Relaxed structures from a DFT study of an O vacancy near the interface of amorphous HfO2 on amorphous InGa3Zn2O8

They can include metastable forms and reference structures, such as a clean host or a free molecule. Learned potentials proposed many of the starting structures, and made any amorphous part.

A reaction's end (Ga30H2Hf40In10O159Zn20), relaxed in r2SCAN:
261
Lattice="11 0 0 0 11 0 0 0 25.96" pbc="T T T"
O 6.28 8.38 0.008
Ga 0.864 4.832 0.195
O 0.634 1.328 0.382
Ga 1.81 9.351 0.554
O 4.512 5.728 0.734
O 4.277 10.978 0.661
O 0.51 8.066 0.828
O 10.273 5.824 0.948
O 3.445 8.446 0.914
Zn 4.769 1.878 0.984
In 9.738 2.429 1.092
O 7.697 9.954 1.314
Zn 7.284 0.845 1.706
O 1.832 5.505 1.677
O 7.176 5.854 1.705
Zn 7.075 7.963 1.788
In 9.79 9.802 1.818
O 1.048 10.365 1.939
Ga 1.409 1.291 2.131
O 6.221 2.61 2.133
Zn 5.709 4.565 2.083
Ga 4.499 9.763 2.095
O 3.163 2.023 2.179
Ga 0.508 6.77 2.267
O 9.028 7.774 2.328
O 0.593 3.034 2.381
O 9.341 0.85 2.464
O 8.893 3.715 2.546
Ga 8.892 5.602 2.525
In 3.468 6.758 2.473
Zn 2.636 3.836 2.705
O 5.23 8.07 2.868
O 5.771 0.049 2.976
O 1.708 7.851 3.155
O 4.243 4.892 3.381
O 3.347 10.161 3.482
Zn 7.551 2.86 3.62
O 10.588 5.795 3.558
Zn 4.059 1.005 3.706
Ga 1.506 9.658 3.732
Ga 0.169 4.069 3.887
O 10.315 9.636 3.974
O 1.178 0.76 4.063
O 8.166 6.046 4.28
In 10.089 0.795 4.496
In 9.07 7.94 4.484
Ga 6.75 10.637 4.457
O 1.902 4.263 4.57
Ga 5.456 7.873 4.727
O 7.111 8.875 4.681
O 8.02 0.968 4.923
O 3.467 6.889 4.872
O 10.235 2.967 5.027
O 6.601 3.556 5.089
Ga 3.469 5.044 5.178
O 3.691 1.97 5.267
Ga 7.213 5.186 5.548
O 1.633 9.322 5.594
O 5.891 6.428 5.734
O 5.873 0.218 5.968
In 1.908 1.246 6.016
Ga 2.758 8.014 6.124
Zn 5.061 2.912 6.171
O 4.574 8.673 6.347
O 9.766 7.889 6.436
O 10.819 0.322 6.54
Ga 7.456 1.099 6.75
Zn 0.022 9.318 6.673
Ga 10.443 3.408 6.797
O 4.088 4.537 6.858
Ga 4.731 10.365 7.1
O 1.046 2.646 7.31
O 7.936 5.186 7.269
O 10.536 5.154 7.289
O 3.034 0.026 7.399
Zn 5.651 7.187 7.455
O 6.314 2.312 7.552
O 9.096 2.304 7.56
Ga 9.128 6.617 7.61
O 2.052 7.427 7.712
O 8.325 10.754 7.772
Ga 9.944 0.623 8.198
O 7.434 7.67 8.158
Zn 0.888 5.91 8.331
O 5.777 10.39 8.6
In 7.697 3.59 8.655
O 0.38 9.842 8.658
Ga 4.232 4.676 8.816
Ga 7.443 9.415 8.799
Ga 2.191 10.355 8.905
Zn 1.755 2.706 9.016
O 4.61 6.631 8.964
Zn 5.442 1.52 9.137
O 3.756 2.873 9.128
O 10.188 6.911 9.216
Ga 2.893 7.384 9.433
O 3.468 9.184 9.544
O 6.021 4.555 9.622
O 2.35 5.491 9.602
O 1.938 0.807 9.969
O 9.907 0.991 10.041
Ga 10.736 8.666 9.997
O 7.144 2.023 10.05
O 8.944 9.277 10.128
In 6.612 6.562 10.242
O 8.853 4.083 10.449
O 6.46 8.822 10.451
O 1.369 7.88 10.586
Ga 4.875 9.875 10.63
O 4.814 0.696 10.741
O 1.089 3.209 10.739
Ga 9.281 5.923 10.689
Ga 8.314 1.018 11.002
Zn 0.494 0.484 11.153
In 3.333 2.033 11.173
Ga 1.797 4.864 11.409
Zn 7.132 3.461 11.492
O 3.525 4.076 11.617
O 10.82 5.395 11.691
Ga 7.907 9.075 11.661
O 0.085 9.64 11.839
O 5.255 6.643 11.851
In 10.255 3.19 11.98
O 7.599 10.805 12.2
O 4.553 9.376 12.364
O 8.35 2.155 12.505
Ga 4.739 5.058 12.486
Ga 1.152 8.087 12.472
O 0.035 1.349 12.843
O 2.086 6.364 12.775
O 2.862 1.011 12.931
O 6.134 3.981 12.981
H 7.972 6.027 12.986
O 7.674 8.097 13.126
H 8.234 5.371 13.231
Zn 5.718 8.05 13.162
O 1.353 3.832 13.283
O 10.628 7.488 13.451
Zn 10.413 10.447 13.457
Zn 3.491 10.261 13.601
O 9.824 4.092 13.888
Hf 0.223 5.563 13.857
O 2.155 8.654 14.02
Hf 7.416 0.886 14.104
Hf 1.633 2.073 14.063
O 4.271 5.277 14.323
Zn 8.998 7.627 14.511
Hf 3.182 6.957 14.681
O 8.907 10.696 14.677
O 5.742 2.022 14.766
O 4.955 7.946 14.934
Hf 5.638 4.008 15.066
O 0.46 10.678 15.082
O 1.647 5.721 15.334
O 6.136 10.614 15.264
O 8.499 2.137 15.355
O 3.114 2.538 15.487
O 3.283 10.611 15.5
O 7.26 5.027 15.596
O 10.042 5.967 15.608
O 0.525 2.088 15.765
Hf 9.1 4.113 15.814
Hf 9.964 0.827 16.089
Hf 4.608 0.97 16.136
O 7.976 7.987 16.067
Hf 1.591 9.446 16.146
Hf 6.155 8.873 16.422
O 2.744 7.682 16.585
O 0.006 8.102 16.721
O 10.947 4.085 17.013
O 5.366 3.945 17.066
Hf 0.664 6.189 17.062
Hf 1.849 2.974 17.157
O 5.489 7.177 17.544
O 10.047 10.377 17.503
O 5.962 1.194 17.627
O 8.422 4.252 17.73
Hf 9.126 8.479 17.735
Hf 6.815 5.586 17.818
O 3.495 1.838 17.88
O 9.551 1.828 17.87
O 7.454 9.643 17.941
O 4.905 9.722 17.89
O 2.122 10.111 17.888
O 2.168 4.823 17.994
Hf 3.689 8.064 18.434
O 1.055 1.795 18.593
O 8.23 6.825 18.641
Hf 5.27 2.816 18.823
Hf 10.06 3.634 18.889
O 10.745 5.746 18.888
O 1.661 7.505 18.978
Hf 6.407 10.925 19.231
Hf 10.065 0.414 19.252
Hf 2.663 0.487 19.326
O 6.078 4.737 19.449
O 10.13 8.418 19.537
O 3.841 6.43 19.664
O 6.916 2.076 19.806
Hf 1.78 5.614 19.913
O 4.621 0.923 19.995
O 3.255 9.406 20.085
O 8.358 10.797 20.122
O 0.764 10.77 20.176
O 0.724 3.9 20.324
O 8.856 4.515 20.259
O 4.162 3.428 20.433
Hf 9.456 6.489 20.433
O 9.847 2.079 20.458
Hf 0.961 8.755 20.506
O 6.13 9.733 20.936
O 2.351 1.588 21.145
Hf 4.735 5.307 21.189
Hf 7.615 3.247 21.283
O 0.403 6.775 21.256
O 8.042 7.669 21.301
Hf 0.549 2.289 21.528
O 2.653 5.582 21.741
Hf 8.099 9.613 21.806
Hf 4.36 9.031 21.868
O 10.258 9.453 21.928
Hf 4.2 1.997 22.007
O 6.636 4.887 21.991
O 5.285 7.167 22.013
O 2.275 8.425 22.145
O 6.219 2.13 22.501
O 9.139 5.711 22.466
O 4.218 10.95 22.521
O 8.7 2.801 22.936
O 4.234 3.963 22.904
Hf 7.236 6.663 22.943
O 0.472 3.47 23.125
Hf 1.624 6.746 23.075
O 0.418 0.924 23.229
O 7.194 8.693 23.485
O 8.662 10.749 23.484
Hf 10.654 10.138 23.736
Hf 9.651 4.372 23.869
O 3.164 1.703 24.019
O 0.321 8.189 23.962
O 4.271 8.909 24.016
Hf 7.101 2.19 24.4
O 3.097 6.349 24.403
O 0.309 5.778 24.514
O 5.789 5.953 24.464
Hf 3.919 10.848 24.558
O 6.066 0.298 24.686
Hf 1.264 2.167 24.663
O 8.47 6.573 24.731
Hf 4.138 4.47 24.791
O 8.019 3.926 25.048
O 1.917 10.282 24.951
Hf 7.491 9.943 25.146
O 5.418 2.99 25.398
Hf 10.186 7.345 25.395
Hf 4.628 7.443 25.361
O 10.667 3.485 25.522
O 2.325 3.81 25.474
O 9.596 9.405 25.499
Zn 7.197 5.478 25.808
O 8.208 1.276 25.88

A reaction's end (Ga30H2Hf40In10O159Zn20), relaxed in r2SCAN:
261
Lattice="11 0 0 0 11 0 0 0 25.96" pbc="T T T"
Ga 0.855 4.839 0.183
O 0.62 1.326 0.378
Ga 1.798 9.352 0.547
O 4.503 5.732 0.727
O 4.274 10.982 0.66
O 0.5 8.066 0.824
O 10.259 5.827 0.939
O 3.433 8.449 0.904
Zn 4.76 1.88 0.986
In 9.729 2.431 1.088
O 7.679 9.961 1.309
Zn 7.271 0.847 1.709
O 1.817 5.506 1.667
O 7.163 5.851 1.698
Zn 7.063 7.962 1.771
In 9.773 9.808 1.806
O 1.035 10.364 1.933
Ga 1.392 1.286 2.13
O 6.211 2.609 2.132
Zn 5.698 4.563 2.075
Ga 4.485 9.768 2.092
O 3.147 2.018 2.18
Ga 0.489 6.767 2.261
O 9.01 7.774 2.317
O 0.579 3.027 2.376
O 9.324 0.853 2.463
O 8.88 3.714 2.544
Ga 8.877 5.6 2.518
In 3.45 6.761 2.451
Zn 2.613 3.836 2.686
O 5.217 8.071 2.845
O 5.752 0.052 2.989
O 1.69 7.847 3.149
O 4.224 4.896 3.364
O 10.57 5.786 3.549
O 3.327 10.149 3.481
Zn 7.546 2.845 3.62
Zn 4.03 0.998 3.709
Ga 1.481 9.652 3.727
Ga 0.146 4.059 3.882
O 10.291 9.634 3.954
O 1.157 0.745 4.066
O 8.151 6.045 4.274
In 10.068 0.771 4.5
O 1.883 4.263 4.549
In 9.041 7.949 4.467
Ga 6.721 10.649 4.479
Ga 5.431 7.876 4.698
O 7.081 8.882 4.686
O 8.001 0.976 4.928
O 3.449 6.9 4.863
O 10.218 2.935 5.01
O 6.579 3.539 5.085
Ga 3.445 5.051 5.147
O 3.667 1.934 5.288
Ga 7.187 5.175 5.527
O 1.591 9.318 5.591
O 5.86 6.415 5.692
O 5.857 0.24 5.995
In 1.884 1.198 6.028
Ga 2.742 8.031 6.113
Zn 5.041 2.89 6.171
O 4.558 8.696 6.323
O 9.722 7.9 6.418
O 10.797 0.297 6.57
Zn 0.012 9.284 6.734
Ga 7.442 1.138 6.759
Ga 10.43 3.377 6.778
O 4.047 4.52 6.818
Ga 4.715 10.379 7.121
O 10.549 5.14 7.176
O 7.928 5.178 7.243
O 1.035 2.629 7.3
Zn 5.636 7.23 7.382
O 2.994 10.971 7.411
O 6.306 2.343 7.579
O 9.073 2.318 7.577
Ga 9.12 6.588 7.554
O 2.013 7.444 7.698
O 8.284 10.768 7.759
Ga 9.903 0.612 8.21
Zn 0.901 5.877 8.228
O 7.384 7.655 8.166
O 5.747 10.377 8.63
In 7.694 3.647 8.691
Ga 4.163 4.654 8.742
O 0.338 9.762 8.716
Ga 7.42 9.413 8.789
O 4.513 6.671 8.852
Ga 2.142 10.297 8.917
Zn 1.738 2.64 9.007
O 3.731 2.857 9.123
O 10.186 6.852 9.106
Zn 5.44 1.61 9.184
Ga 2.824 7.386 9.438
O 5.951 4.616 9.521
O 2.354 5.45 9.558
O 3.433 9.172 9.606
O 1.914 0.765 9.956
O 9.886 1.014 10.039
O 7.159 2.131 10.113
In 6.251 6.637 10.143
Ga 10.652 8.587 10.097
O 8.887 9.345 10.086
O 8.902 4.247 10.494
O 6.427 8.804 10.466
O 1.344 7.799 10.616
Ga 4.87 9.909 10.632
Ga 9.597 6.017 10.741
O 4.82 0.732 10.752
O 1.17 3.131 10.773
H 7.905 6.442 10.8
Ga 8.299 1.026 11.015
Zn 0.465 0.441 11.136
In 3.272 1.998 11.196
Ga 1.866 4.823 11.384
H 9.765 7.493 11.434
Zn 7.293 3.57 11.579
Ga 7.914 9.034 11.65
O 3.552 4.029 11.674
O 0.027 5.296 11.725
O 5.037 6.686 11.845
O 0.113 9.618 11.876
In 10.311 3.184 12.038
O 7.634 10.776 12.213
O 4.658 9.436 12.39
O 8.371 2.153 12.522
Ga 4.728 5.064 12.529
Ga 1.184 8.055 12.504
O 10.991 1.308 12.819
O 2.154 6.326 12.84
O 2.833 0.931 12.929
O 6.27 4.189 12.989
Zn 5.744 8.03 13.146
O 7.699 7.96 13.066
O 1.317 3.702 13.381
Zn 10.425 10.422 13.481
O 10.738 7.451 13.572
Zn 3.537 10.233 13.622
O 9.723 4.238 13.83
Hf 0.314 5.517 13.902
O 2.202 8.652 14.032
Hf 7.425 0.877 14.109
Hf 1.578 1.913 14.116
O 4.314 5.246 14.38
Zn 9.002 7.53 14.481
O 5.741 2.062 14.709
Hf 3.225 6.944 14.708
O 8.94 10.704 14.695
O 5.001 7.938 14.93
Hf 5.768 4.053 15.056
O 0.567 10.81 15.058
O 6.162 10.639 15.267
O 8.48 2.161 15.355
O 1.718 5.684 15.397
O 3.045 2.437 15.508
O 3.353 10.582 15.528
O 7.349 5.102 15.621
O 10.113 5.961 15.658
O 0.408 2.198 15.772
Hf 9.162 4.121 15.825
O 8.009 8.01 16.04
Hf 9.953 0.858 16.108
Hf 4.612 1.016 16.116
Hf 1.615 9.47 16.145
Hf 6.185 8.883 16.42
O 2.772 7.709 16.594
O 0.047 8.129 16.71
O 5.423 3.944 17.038
O 10.977 4.12 17.074
Hf 0.708 6.217 17.093
Hf 1.84 2.997 17.157
O 5.519 7.182 17.535
O 10.113 10.389 17.492
O 5.959 1.203 17.614
O 8.447 4.255 17.733
Hf 9.161 8.495 17.71
Hf 6.854 5.603 17.821
O 9.531 1.829 17.888
O 3.509 1.879 17.895
O 4.958 9.706 17.936
O 7.502 9.674 17.913
O 2.154 10.128 17.884
O 2.206 4.825 18.026
Hf 3.717 8.07 18.441
O 1.056 1.797 18.573
O 8.263 6.847 18.629
Hf 5.283 2.832 18.813
Hf 10.068 3.641 18.909
O 10.768 5.766 18.912
O 1.678 7.509 18.974
Hf 6.41 10.927 19.218
Hf 10.07 0.408 19.256
Hf 2.677 0.508 19.321
O 6.091 4.75 19.443
O 10.149 8.445 19.527
O 3.861 6.448 19.675
O 6.924 2.087 19.797
Hf 1.792 5.617 19.925
O 4.633 0.931 19.993
O 3.256 9.415 20.087
O 8.359 10.804 20.119
O 0.779 10.786 20.177
O 0.734 3.904 20.334
O 8.864 4.532 20.27
O 4.182 3.44 20.434
Hf 9.472 6.509 20.436
O 9.86 2.078 20.46
Hf 0.981 8.77 20.501
O 6.135 9.742 20.93
O 2.362 1.603 21.138
Hf 4.746 5.316 21.192
Hf 7.614 3.256 21.277
O 0.413 6.796 21.262
O 8.047 7.682 21.297
Hf 0.557 2.287 21.533
O 2.664 5.595 21.749
Hf 8.1 9.625 21.803
Hf 4.367 9.042 21.866
O 10.262 9.469 21.924
Hf 4.208 2.006 22.003
O 6.643 4.897 21.991
O 5.294 7.178 22.016
O 2.28 8.44 22.149
O 6.226 2.137 22.497
O 9.148 5.731 22.474
O 4.223 10.959 22.52
O 8.704 2.808 22.927
O 4.239 3.967 22.904
Hf 7.239 6.677 22.942
O 0.476 3.472 23.127
Hf 1.625 6.763 23.076
O 0.423 0.929 23.227
O 7.188 8.707 23.478
O 8.661 10.76 23.483
Hf 10.652 10.147 23.734
Hf 9.655 4.372 23.859
O 3.164 1.71 24.019
O 0.317 8.199 23.961
O 4.268 8.917 24.012
Hf 7.099 2.199 24.399
O 3.092 6.354 24.404
O 0.305 5.785 24.509
O 5.784 5.958 24.459
Hf 3.916 10.855 24.556
O 6.061 0.309 24.683
Hf 1.263 2.169 24.666
O 8.454 6.596 24.735
Hf 4.134 4.474 24.79
O 1.912 10.29 24.947
O 8.02 3.936 25.038
Hf 7.484 9.953 25.141
O 5.417 2.997 25.4
Hf 4.624 7.449 25.353
Hf 10.178 7.351 25.39
O 10.662 3.488 25.519
O 2.321 3.813 25.475
O 9.589 9.414 25.499
Zn 7.192 5.482 25.8
O 8.201 1.283 25.878
O 6.275 8.386 25.956

A reaction's end (Ga30H2Hf40In10O159Zn20), relaxed in HSE06:
261
Lattice="11 0 0 0 11 0 0 0 25.96" pbc="T T T"
O 6.261 8.396 0.011
Ga 0.857 4.845 0.169
O 0.638 1.344 0.397
Ga 1.797 9.364 0.565
O 4.499 5.746 0.73
O 4.287 10.985 0.663
O 0.476 8.099 0.842
O 10.27 5.844 0.93
O 3.431 8.458 0.911
Zn 4.763 1.887 0.993
In 9.753 2.436 1.105
O 7.715 9.962 1.289
Zn 7.294 0.847 1.69
O 1.82 5.512 1.653
O 7.176 5.851 1.701
Zn 7.067 7.966 1.782
In 9.783 9.8 1.826
O 1.04 10.375 1.953
Ga 1.405 1.291 2.147
O 6.218 2.617 2.135
Zn 5.698 4.577 2.081
Ga 4.492 9.771 2.094
O 3.153 2.028 2.189
Ga 0.504 6.771 2.253
O 9.008 7.779 2.346
O 0.589 3.026 2.399
O 9.346 0.853 2.469
O 8.901 3.728 2.542
Ga 8.887 5.615 2.531
In 3.459 6.764 2.459
Zn 2.615 3.846 2.701
O 5.21 8.075 2.869
O 5.772 0.047 2.974
O 1.714 7.848 3.134
O 4.22 4.91 3.37
O 10.589 5.792 3.537
O 3.337 10.168 3.473
Zn 7.548 2.879 3.61
Zn 4.047 1.007 3.709
Ga 1.506 9.651 3.73
Ga 0.157 4.07 3.89
O 10.294 9.637 3.969
O 1.169 0.755 4.084
O 8.181 6.049 4.293
In 10.085 0.788 4.5
In 9.045 7.954 4.491
Ga 6.742 10.64 4.456
O 1.891 4.275 4.566
Ga 5.438 7.873 4.725
O 7.091 8.877 4.671
O 8.021 0.95 4.936
O 3.463 6.894 4.878
O 10.24 2.964 5.035
O 6.601 3.573 5.082
Ga 3.453 5.055 5.169
O 3.686 1.953 5.285
Ga 7.213 5.197 5.553
O 1.613 9.295 5.582
O 5.894 6.438 5.732
O 5.866 0.213 5.967
In 1.902 1.25 6.023
Ga 2.753 8.013 6.129
Zn 5.063 2.92 6.164
O 4.564 8.676 6.341
O 9.749 7.888 6.434
O 10.801 0.317 6.549
Ga 7.441 1.087 6.749
Zn 0.015 9.315 6.681
Ga 10.443 3.407 6.803
O 4.08 4.54 6.842
Ga 4.723 10.363 7.095
O 1.034 2.626 7.32
O 10.538 5.149 7.296
O 7.941 5.185 7.27
O 3.019 0.007 7.39
O 6.319 2.311 7.549
Zn 5.652 7.193 7.455
O 9.092 2.317 7.569
Ga 9.127 6.615 7.611
O 2.055 7.421 7.714
O 8.307 10.762 7.784
Ga 9.919 0.641 8.189
O 7.43 7.671 8.159
Zn 0.88 5.921 8.34
O 5.768 10.381 8.591
In 7.691 3.594 8.658
O 0.393 9.824 8.665
Ga 4.236 4.683 8.799
Ga 7.437 9.409 8.8
Ga 2.19 10.355 8.909
Zn 1.762 2.707 9.023
O 4.598 6.631 8.958
Zn 5.449 1.528 9.141
O 3.757 2.888 9.137
O 10.175 6.906 9.222
Ga 2.888 7.381 9.434
O 6.022 4.572 9.591
O 2.347 5.49 9.611
O 3.455 9.182 9.559
O 1.944 0.808 9.971
O 9.894 0.974 10.031
Ga 10.737 8.664 10
O 7.14 2.04 10.062
O 8.942 9.261 10.128
In 6.611 6.556 10.251
O 6.456 8.825 10.447
O 8.855 4.077 10.452
O 1.362 7.867 10.591
Ga 4.869 9.872 10.626
O 4.805 0.691 10.729
O 1.069 3.215 10.738
Ga 9.277 5.912 10.687
Ga 8.314 1.035 11.003
Zn 0.483 0.484 11.139
In 3.338 2.024 11.172
Ga 1.793 4.855 11.408
Zn 7.16 3.472 11.513
O 3.51 4.053 11.643
O 10.809 5.398 11.7
Ga 7.899 9.088 11.652
O 5.252 6.62 11.848
O 0.092 9.635 11.838
In 10.264 3.199 11.998
O 7.61 10.816 12.197
O 4.563 9.38 12.361
O 8.368 2.156 12.508
Ga 4.729 5.043 12.492
Ga 1.148 8.076 12.473
O 0.049 1.352 12.836
O 2.081 6.354 12.779
O 2.867 1.017 12.928
O 6.132 3.981 12.987
H 7.964 6.024 12.983
Zn 5.715 8.04 13.148
O 7.673 8.097 13.104
O 1.338 3.83 13.287
H 8.247 5.386 13.255
O 10.632 7.485 13.459
Zn 10.442 10.459 13.459
Zn 3.487 10.257 13.593
O 9.817 4.101 13.891
Hf 0.226 5.563 13.86
O 2.157 8.643 14.018
Hf 7.426 0.88 14.112
Hf 1.638 2.074 14.061
O 4.279 5.271 14.329
Zn 8.984 7.626 14.494
Hf 3.186 6.951 14.684
O 8.922 10.701 14.671
O 5.753 2.022 14.777
O 4.963 7.935 14.929
Hf 5.649 4.007 15.073
O 0.474 10.677 15.095
O 1.651 5.726 15.337
O 6.146 10.614 15.267
O 8.511 2.128 15.359
O 3.113 2.525 15.49
O 3.291 10.605 15.499
O 7.271 5.013 15.611
O 10.056 5.95 15.618
O 0.527 2.092 15.758
Hf 9.113 4.101 15.824
Hf 9.975 0.82 16.09
Hf 4.615 0.961 16.136
O 7.987 7.986 16.067
Hf 1.604 9.435 16.149
Hf 6.16 8.859 16.423
O 2.76 7.683 16.582
O 0.018 8.09 16.731
O 10.952 4.071 17.025
O 5.377 3.946 17.074
Hf 0.661 6.17 17.063
Hf 1.853 2.961 17.157
O 5.505 7.167 17.545
O 10.047 10.367 17.501
O 5.963 1.186 17.629
O 8.436 4.247 17.739
Hf 9.132 8.47 17.734
Hf 6.823 5.568 17.828
O 3.504 1.832 17.876
O 9.567 1.819 17.87
O 7.458 9.63 17.936
O 4.917 9.706 17.887
O 2.142 10.089 17.89
O 2.163 4.813 17.99
Hf 3.696 8.052 18.436
O 1.072 1.768 18.58
O 8.241 6.815 18.644
Hf 5.273 2.801 18.826
Hf 10.07 3.625 18.901
O 10.756 5.733 18.9
O 1.673 7.494 18.983
Hf 10.075 0.404 19.247
Hf 6.41 10.912 19.223
Hf 2.671 0.474 19.321
O 6.101 4.708 19.463
O 10.134 8.404 19.538
O 3.844 6.404 19.651
O 6.914 2.065 19.814
Hf 1.782 5.604 19.909
O 4.624 0.917 19.987
O 3.274 9.393 20.083
O 8.363 10.787 20.109
O 0.775 10.755 20.167
O 0.739 3.882 20.321
O 8.874 4.503 20.278
O 9.881 2.06 20.447
O 4.175 3.422 20.439
Hf 9.457 6.485 20.436
Hf 0.962 8.745 20.501
O 6.136 9.734 20.928
O 2.363 1.572 21.14
Hf 4.726 5.306 21.194
Hf 7.581 3.268 21.278
O 0.406 6.771 21.258
O 8.05 7.669 21.309
Hf 0.565 2.271 21.526
O 2.653 5.588 21.738
Hf 8.1 9.613 21.797
Hf 4.369 9.039 21.87
O 10.262 9.451 21.924
Hf 4.202 1.995 22.01
O 6.622 4.905 21.998
O 5.277 7.172 22.003
O 2.277 8.426 22.133
O 6.213 2.149 22.511
O 9.125 5.719 22.487
O 4.236 10.954 22.53
O 8.689 2.801 22.91
O 4.223 3.962 22.903
Hf 7.225 6.678 22.947
O 0.477 3.451 23.123
Hf 1.627 6.758 23.069
O 0.422 0.923 23.236
O 7.155 8.715 23.459
O 8.664 10.735 23.477
Hf 10.654 10.137 23.729
Hf 9.666 4.346 23.837
O 3.164 1.7 24.021
O 0.341 8.2 23.968
O 4.257 8.916 24.015
Hf 7.095 2.216 24.407
O 3.091 6.354 24.403
O 0.297 5.783 24.494
O 5.776 5.969 24.466
Hf 3.926 10.852 24.565
O 6.084 0.313 24.701
Hf 1.268 2.163 24.672
O 8.439 6.671 24.74
Hf 4.133 4.484 24.784
O 8.015 3.971 24.995
O 1.927 10.302 24.971
Hf 7.492 9.932 25.127
O 5.413 3.01 25.404
Hf 10.186 7.354 25.384
Hf 4.615 7.453 25.363
O 10.663 3.49 25.521
O 2.319 3.817 25.461
O 9.599 9.415 25.484
Zn 7.216 5.511 25.795
O 8.218 1.341 25.889
